Relaxed structures from a DFT study of anatase TiO2 with 1 Y for Ti and 1 interstitial H in 8 formula units; lowest arrangement found, stress-free

They can include metastable forms, forms that only their symmetry keeps from distorting, and reference structures, such as a clean host or a free molecule. Many lattices were held, and may come from another functional. Learned potentials proposed many of the starting structures, and made any amorphous part.

A crystal, started in the anatase structure (Ti7YHO16), loosely relaxed in PBEsol with the lattice free:
{"group": "Cm", "cell": {"a": 7.587, "b": 7.607, "c": 10.002, "beta": 90.19}, "sites": [["H", "2a", 0.191, 0, 0.7552], ["O", "2a", 0.0609, 0, 0.7703], ["O", "2a", 0.236, 0.5, 0.067], ["O", "2a", 0.24, 0.5, 0.4587], ["O", "2a", 0.2543, 0, 0.4649], ["O", "2a", 0.2601, 0, 0.0693], ["O", "2a", 0.4381, 0, 0.7348], ["O", "2a", 0.4987, 0, 0.2213], ["O", "2a", 0.4992, 0.5, 0.2277], ["O", "4b", 0.2481, 0.2893, 0.7005], ["O", "4b", 0.2499, 0.2498, 0.3037], ["O", "4b", 0.4989, 0.258, 0.5382], ["O", "4b", 0.4989, 0.2168, 0.9305], ["Ti", "2a", 0.2486, 0, 0.2645], ["Ti", "2a", 0.2543, 0.5, 0.2611], ["Ti", "2a", 0.4967, 0, 0.022], ["Ti", "4b", 0.2475, 0.2529, 0.4974], ["Ti", "4b", 0.4998, 0.2303, 0.7328], ["Y", "2a", 0.4989, 0.5, 0.9967]]}

A crystal, started in the anatase structure (1 H, 16 O, 7 Ti and 1 Y atoms), loosely relaxed in PBEsol with the lattice free:
25
Lattice="3.7768 3.7971 0.0216 3.7801 -3.8006 -0.0316 0.0118 -0.0696 -10.035" pbc="T T T"
Ti 3.791 -3.805 -9.957
Ti 3.75 -0.007 -9.896
O 3.79 -1.897 -9.503
O 3.752 1.9 -9.48
O 7.464 -0.018 -7.96
O 3.801 -0.017 -7.894
Ti 3.761 -1.939 -7.57
Ti 3.739 1.905 -7.543
O 1.87 -1.856 -7.153
O 1.868 1.812 -7.127
O 3.749 -2.243 -5.535
O 3.747 2.179 -5.506
Ti 5.65 -1.782 -5.186
O 5.164 -0.033 -5.18
Ti 5.649 1.717 -5.198
H 3.33 -0.039 -4.963
O 2.341 -0.043 -4.808
O 5.648 -1.701 -3.24
O 5.637 1.588 -3.197
Y 1.869 -0.043 -2.541
Ti 5.628 -0.032 -2.286
O 3.841 -0.211 -1.8
O 3.654 3.609 -1.801
O 5.64 0.203 -0.315
O 1.865 0.142 -0.242

A crystal, started in the anatase structure (1 H, 16 O, 7 Ti and 1 Y atoms), relaxed in PBEsol with the lattice free:
25
Lattice="3.7678 3.8013 0.0093 3.7646 -3.798 0.0342 -0.0578 0.0314 -10.0808" pbc="T T T"
Y 3.67 3.757 -10.067
Ti 3.683 -0.031 -9.795
O 3.541 -1.844 -9.329
O 3.535 1.773 -9.327
O 0.065 -0.035 -7.764
O 3.891 -0.03 -7.821
Ti 3.764 -1.967 -7.407
Ti 3.767 1.871 -7.395
O 1.888 -1.917 -6.965
O 1.893 1.846 -6.975
O 3.759 -1.81 -5.412
O 3.761 1.813 -5.369
Ti 1.893 -1.893 -5.019
Ti 1.858 1.885 -5.035
O 1.767 -0.009 -4.604
O 5.746 -0.01 -4.58
O 2.123 -1.872 -2.989
O 5.352 -1.873 -2.967
O 3.74 0.533 -2.651
Ti 1.832 -0.086 -2.627
Ti 5.64 -0.084 -2.643
H 3.74 1.517 -2.574
O 3.732 3.543 -2.247
O 2.104 -0.084 -0.688
O 5.335 -0.08 -0.651

A crystal, started in the anatase structure (1 H, 16 O, 7 Ti and 1 Y atoms), relaxed in r2SCAN+rVV10 with the lattice free:
25
Lattice="3.7708 3.8069 0.0128 3.7684 -3.8044 0.0304 -0.0575 0.0217 -10.0803" pbc="T T T"
Y 3.673 3.763 -10.062
Ti 3.687 -0.032 -9.791
O 3.556 -1.846 -9.328
O 3.552 1.773 -9.323
O 3.891 -0.033 -7.811
O 0.051 -0.037 -7.749
Ti 3.766 -1.968 -7.404
Ti 3.769 1.874 -7.388
O 1.889 -1.919 -6.965
O 1.893 1.839 -6.972
O 3.762 -1.804 -5.41
O 3.763 1.799 -5.362
Ti 1.895 -1.904 -5.02
Ti 1.857 1.879 -5.032
O 1.751 -0.016 -4.606
O 5.765 -0.016 -4.583
O 2.126 -1.881 -2.99
O 5.359 -1.883 -2.969
O 3.744 0.506 -2.675
Ti 1.831 -0.093 -2.631
Ti 5.652 -0.092 -2.646
H 3.744 1.475 -2.584
O 3.736 3.54 -2.245
O 2.112 -0.073 -0.689
O 5.335 -0.07 -0.656

A crystal, started in the anatase structure (1 H, 16 O, 7 Ti and 1 Y atoms), relaxed in LDA with the lattice free:
25
Lattice="3.7292 3.748 0.026 3.7244 -3.743 0.0482 -0.0986 0.0275 -10.0422" pbc="T T T"
Ti 3.58 -0.039 -9.74
O 3.367 -1.824 -9.268
O 3.356 1.735 -9.257
O 0.106 -0.047 -7.761
O 3.917 -0.041 -7.802
Ti 3.726 -1.931 -7.366
Ti 3.728 1.847 -7.35
O 1.871 -1.902 -6.922
O 1.875 1.796 -6.929
O 3.713 -1.774 -5.391
O 3.716 1.785 -5.343
Ti 1.865 -1.877 -4.989
Ti 1.827 1.846 -5.002
O 1.736 -0.015 -4.573
O 5.679 -0.014 -4.535
O 2.123 -1.853 -2.97
O 5.236 -1.852 -2.937
Ti 1.805 -0.072 -2.601
Ti 5.552 -0.069 -2.607
O 3.682 0.582 -2.623
H 3.68 1.573 -2.517
O 3.672 3.433 -2.224
O 2.053 -0.083 -0.689
O 5.25 -0.078 -0.639
Y 3.663 3.663 0.025
